Relaxed crystal structures

BeMnAl2O6 (P21), relaxed in r2SCAN+U:
{"group": "P2_1", "cell": {"a": 5.569, "b": 4.405, "c": 7.062, "beta": 101.56}, "sites": [["Al", "2a", 0.2509, 0, 0.0347], ["Al", "2a", 0.9092, 0.002, 0.6575], ["Mn", "2a", 0.4246, 0.0021, 0.6572], ["Be", "2a", 0.1955, 0.5672, 0.7827], ["O", "2a", 0.1957, 0.2101, 0.786], ["O", "2a", 0.6956, 0.2225, 0.7696], ["O", "2a", 0.0089, 0.2336, 0.1189], ["O", "2a", 0.5455, 0.2359, 0.1207], ["O", "2a", 0.8621, 0.2477, 0.4318], ["O", "2a", 0.3593, 0.2718, 0.4483]]}

MnAl2BO6 (P21), relaxed in r2SCAN+U:
{"group": "P2_1", "cell": {"a": 5.527, "b": 4.337, "c": 7.375, "beta": 99.6}, "sites": [["Al", "2a", 0.2603, -0.0348, 0.0373], ["Mn", "2a", 0.9072, -0.0072, 0.6602], ["Al", "2a", 0.4243, 0, 0.6459], ["B", "2a", 0.2055, 0.554, 0.7973], ["O", "2a", 0.2058, 0.2185, 0.7914], ["O", "2a", 0.6832, 0.2129, 0.7673], ["O", "2a", -0.0174, 0.1795, 0.1014], ["O", "2a", 0.5584, 0.1989, 0.1143], ["O", "2a", 0.8414, 0.2137, 0.3898], ["O", "2a", 0.3579, 0.2512, 0.4458]]}
